Relaxed structures from a DFT study of cyclo[C(CH3)CH2CH2CHCH] adsorbed on Si-terminated HfSi(210) (axes b < c < a)

They can include metastable forms and reference structures, such as a clean host or a free molecule. Learned potentials proposed many of the starting structures, and made any amorphous part.

A slab (C6H9Hf24Si24), relaxed in rev-vdW-DF2 with the first 20 atoms held:
63
Lattice="11.48 0 0 -4.7718 9.3161 0 0 0 22.5" pbc="T T F"
Si 0.788 1.233 6
Si 4.815 4.577 6
Si -1.598 5.891 6
Si 2.429 9.235 6
Hf 9.566 1.217 6.156
Hf 3.223 2.393 6.156
Hf 7.18 5.875 6.156
Hf 0.837 7.051 6.156
Hf 6.514 2.595 6.669
Hf 0.172 3.771 6.669
Hf 4.129 7.253 6.669
Hf -2.214 8.428 6.669
Si 4.923 0.411 6.825
Si 8.95 3.754 6.825
Si 2.537 5.069 6.825
Si 6.564 8.412 6.825
Si 2.329 3.303 8.543
Si 7.395 4.618 8.543
Si -0.057 7.961 8.543
Si 5.009 9.276 8.543
Hf 4.688 4.617 8.748
Hf 0.742 1.106 8.771
Hf -1.65 5.776 8.771
Hf 2.302 9.271 8.752
Hf 4.035 1.352 9.217
Hf 9.186 2.488 9.242
Hf 1.643 6.004 9.246
Hf 6.797 7.146 9.233
Si 6.459 2.529 9.348
Si 0.084 3.764 9.354
Si 4.066 7.187 9.352
Si -2.308 8.433 9.418
Hf 2.263 3.353 11.179
Hf 7.386 4.534 11.181
Hf -0.133 7.995 11.189
Hf 4.987 9.184 11.177
Si -0.141 2.083 11.32
Si 4.973 3.333 11.344
Si -2.529 6.741 11.356
Si 2.571 7.986 11.366
Hf 6.765 1.25 11.612
Hf -0.791 4.757 11.623
Hf 4.352 5.898 11.614
Hf 1.6 0.099 11.892
Si 4.04 1.218 11.995
Si 6.642 7.164 12.011
Si 9.064 2.545 12.058
Si 1.609 5.858 12.066
H 11.194 0.417 14.152
C -2.947 8.913 14.226
C 0.772 0.593 14.361
H -3.208 7.865 14.405
H 3.345 2.286 14.526
H 0.928 3.915 14.542
H -0.573 2.947 14.677
H -0.785 9.261 14.661
C 1.247 1.805 14.805
C 0.461 3.044 15.039
C 2.989 0.159 15.067
C 2.701 1.677 15.187
H 0.431 3.288 16.116
H -1.831 9.017 16.072
H 2.872 2.061 16.208

A slab (C6H9Hf24Si24), relaxed in rev-vdW-DF2 with the first 20 atoms held:
63
Lattice="11.48 0 0 -4.7718 9.3161 0 0 0 22.5" pbc="T T F"
Si 0.788 1.233 6
Si 4.815 4.577 6
Si -1.598 5.891 6
Si 2.429 9.235 6
Hf 9.566 1.217 6.156
Hf 3.223 2.393 6.156
Hf 7.18 5.875 6.156
Hf 0.837 7.051 6.156
Hf 6.514 2.595 6.669
Hf 0.172 3.771 6.669
Hf 4.129 7.253 6.669
Hf -2.214 8.428 6.669
Si 4.923 0.411 6.825
Si 8.95 3.754 6.825
Si 2.537 5.069 6.825
Si 6.564 8.412 6.825
Si 2.329 3.303 8.543
Si 7.395 4.618 8.543
Si -0.057 7.961 8.543
Si 5.009 9.276 8.543
Hf 0.736 1.107 8.763
Hf 4.685 4.619 8.757
Hf -1.651 5.767 8.763
Hf 2.299 9.271 8.752
Hf 4.028 1.339 9.238
Hf 9.175 2.482 9.237
Si 6.45 2.53 9.346
Si 0.078 3.757 9.347
Hf 1.643 5.997 9.253
Hf 6.798 7.162 9.275
Si 4.065 7.192 9.362
Si -2.308 8.426 9.371
Hf 2.227 3.325 11.185
Hf 7.35 4.513 11.175
Hf -0.15 7.982 11.176
Hf 4.961 9.195 11.182
Si -0.155 2.057 11.342
Si -2.536 6.71 11.287
Si 4.937 3.315 11.359
Si 2.549 7.976 11.36
Hf 6.728 1.241 11.613
Hf -0.808 4.734 11.62
Hf 4.304 5.878 11.612
Hf 1.563 0.074 11.729
Si 3.99 1.188 12.038
Si 9.021 2.546 12.041
Si 1.581 5.831 12.077
Si 6.603 7.15 12.149
H 10.034 0.536 14.006
C 7.28 7.624 14.022
H -2.266 8.85 14.125
C -3.362 8.853 14.177
H 7.809 6.708 14.32
H 0.536 2.768 14.482
C 0.663 0.621 14.56
H 5.118 7.457 14.568
H 2.196 2.139 14.667
C 10.713 0.186 14.812
C 1.146 1.976 14.946
C 6.042 7.966 14.883
H 10.317 0.637 15.737
H 6.258 7.664 15.924
H 1.045 2.099 16.04

A slab (C6H9Hf24Si24), relaxed in rev-vdW-DF2 with the first 20 atoms held:
63
Lattice="11.48 0 0 -4.7718 9.3161 0 0 0 22.5" pbc="T T F"
Si 0.788 1.233 6
Si 4.815 4.577 6
Si -1.598 5.891 6
Si 2.429 9.235 6
Hf 9.566 1.217 6.156
Hf 3.223 2.393 6.156
Hf 7.18 5.875 6.156
Hf 0.837 7.051 6.156
Hf 6.514 2.595 6.669
Hf 0.172 3.771 6.669
Hf 4.129 7.253 6.669
Hf -2.214 8.428 6.669
Si 4.923 0.411 6.825
Si 8.95 3.754 6.825
Si 2.537 5.069 6.825
Si 6.564 8.412 6.825
Si 2.329 3.303 8.543
Si 7.395 4.618 8.543
Si -0.057 7.961 8.543
Si 5.009 9.276 8.543
Hf 2.304 9.287 8.749
Hf 0.726 1.114 8.77
Hf 4.69 4.604 8.766
Hf -1.653 5.78 8.753
Hf 4.036 1.336 9.246
Hf 9.177 2.486 9.221
Hf 1.643 5.992 9.208
Si 0.074 3.767 9.337
Hf 6.791 7.145 9.252
Si 4.069 7.19 9.344
Si -2.319 8.425 9.348
Si 6.46 2.525 9.426
Hf 2.248 3.329 11.178
Hf 7.336 4.585 11.174
Si 2.519 7.92 11.195
Hf -0.161 7.993 11.172
Hf 4.89 9.228 11.288
Si -0.152 2.099 11.376
Si 4.959 3.32 11.394
Si -2.554 6.76 11.358
Hf 1.587 0.102 11.627
Hf -0.782 4.793 11.596
Hf 4.35 5.904 11.615
Hf 6.812 1.182 11.818
Si 9.069 2.714 11.914
Si 3.987 1.193 12.046
Si 1.614 5.837 12.025
Si 6.619 7.247 12.068
C 8.322 0.236 13.663
H 9.401 0.464 13.779
H 3.195 7.348 13.83
C 7.426 1.27 14.221
H 7.637 2.341 14.226
H 0.904 8.049 14.166
C 3.098 8.281 14.41
C 6.286 0.736 14.77
C 1.636 8.548 14.831
H 4.197 1.094 15.128
H 5.218 2.554 15.215
H 3.73 8.166 15.309
C 5.183 1.479 15.437
H 1.414 8.182 15.848
H 5.251 1.341 16.531

A slab (C6H9Hf24Si24), relaxed in rev-vdW-DF2 with the first 20 atoms held:
63
Lattice="11.48 0 0 -4.7718 9.3161 0 0 0 22.5" pbc="T T F"
Si 0.788 1.233 6
Si 4.815 4.577 6
Si -1.598 5.891 6
Si 2.429 9.235 6
Hf 9.566 1.217 6.156
Hf 3.223 2.393 6.156
Hf 7.18 5.875 6.156
Hf 0.837 7.051 6.156
Hf 6.514 2.595 6.669
Hf 0.172 3.771 6.669
Hf 4.129 7.253 6.669
Hf -2.214 8.428 6.669
Si 4.923 0.411 6.825
Si 8.95 3.754 6.825
Si 2.537 5.069 6.825
Si 6.564 8.412 6.825
Si 2.329 3.303 8.543
Si 7.395 4.618 8.543
Si -0.057 7.961 8.543
Si 5.009 9.276 8.543
Hf 0.741 1.105 8.765
Hf 4.686 4.609 8.755
Hf -1.651 5.766 8.759
Hf 2.299 9.272 8.751
Hf 1.639 5.996 9.224
Hf 4.038 1.333 9.258
Hf 9.176 2.486 9.252
Si 0.075 3.757 9.343
Hf 6.793 7.145 9.259
Si 4.064 7.185 9.348
Si 6.454 2.52 9.376
Si -2.302 8.413 9.359
Hf 2.221 3.334 11.162
Hf 7.363 4.535 11.183
Hf -0.148 7.993 11.188
Hf 4.975 9.186 11.188
Si 4.933 3.326 11.296
Si 2.556 7.981 11.327
Si -0.159 2.077 11.359
Si -2.542 6.734 11.364
Hf 1.545 0.068 11.614
Hf -0.802 4.74 11.617
Hf 4.345 5.895 11.611
Hf 6.741 1.222 11.709
Si 1.604 5.835 12.024
Si 9.039 2.548 12.063
Si 6.628 7.196 12.077
Si 3.922 1.212 12.182
H 0.403 7.844 13.729
C 4.51 1.476 14.136
H 6.608 2.381 14.137
C 6.004 1.466 14.159
H 4.166 3.628 14.222
C 6.5 0.196 14.296
H 2.784 9.255 14.39
C 0.599 8.541 14.576
H -1.564 9.033 14.577
H 2.758 2.648 14.682
C 3.857 2.708 14.742
C 4.177 0.154 14.864
H 0.838 7.87 15.417
H 4.14 2.805 15.806
H 4.14 0.374 15.948

A slab (C6H9Hf24Si24), relaxed in rev-vdW-DF2 with the first 20 atoms held:
63
Lattice="11.48 0 0 -4.7718 9.3161 0 0 0 22.5" pbc="T T F"
Si 0.788 1.233 6
Si 4.815 4.577 6
Si -1.598 5.891 6
Si 2.429 9.235 6
Hf 9.566 1.217 6.156
Hf 3.223 2.393 6.156
Hf 7.18 5.875 6.156
Hf 0.837 7.051 6.156
Hf 6.514 2.595 6.669
Hf 0.172 3.771 6.669
Hf 4.129 7.253 6.669
Hf -2.214 8.428 6.669
Si 4.923 0.411 6.825
Si 8.95 3.754 6.825
Si 2.537 5.069 6.825
Si 6.564 8.412 6.825
Si 2.329 3.303 8.543
Si 7.395 4.618 8.543
Si -0.057 7.961 8.543
Si 5.009 9.276 8.543
Hf 0.742 1.105 8.764
Hf 4.685 4.609 8.757
Hf -1.651 5.766 8.759
Hf 2.298 9.271 8.753
Hf 9.176 2.485 9.248
Hf 1.639 5.995 9.229
Hf 4.044 1.332 9.264
Si 0.076 3.756 9.343
Hf 6.791 7.144 9.26
Si 4.063 7.185 9.349
Si 6.456 2.521 9.376
Si -2.304 8.412 9.357
Hf 2.217 3.33 11.169
Hf 7.356 4.532 11.181
Hf -0.154 7.973 11.176
Hf 4.967 9.183 11.189
Si 4.929 3.332 11.29
Si 2.543 7.984 11.334
Si -0.163 2.071 11.357
Si -2.549 6.727 11.362
Hf 1.543 0.06 11.617
Hf -0.806 4.735 11.617
Hf 4.338 5.894 11.611
Hf 6.717 1.223 11.721
Si 9.034 2.544 12.047
Si 1.596 5.834 12.038
Si 6.622 7.193 12.08
Si 3.921 1.185 12.154
C 4.664 1.46 14.032
H 0.473 7.835 13.991
H 6.803 2.282 14.129
C 6.152 1.4 14.181
H 4.242 2.43 14.33
H 3.451 8.083 14.466
C 6.578 0.153 14.555
H -1.529 9.142 14.585
H 8.713 0.474 14.662
C 0.604 8.579 14.805
C 4.205 0.261 14.894
C 3.183 9.044 14.936
H 0.734 7.981 15.723
H 4.102 0.61 15.937
H 3.223 8.882 16.029
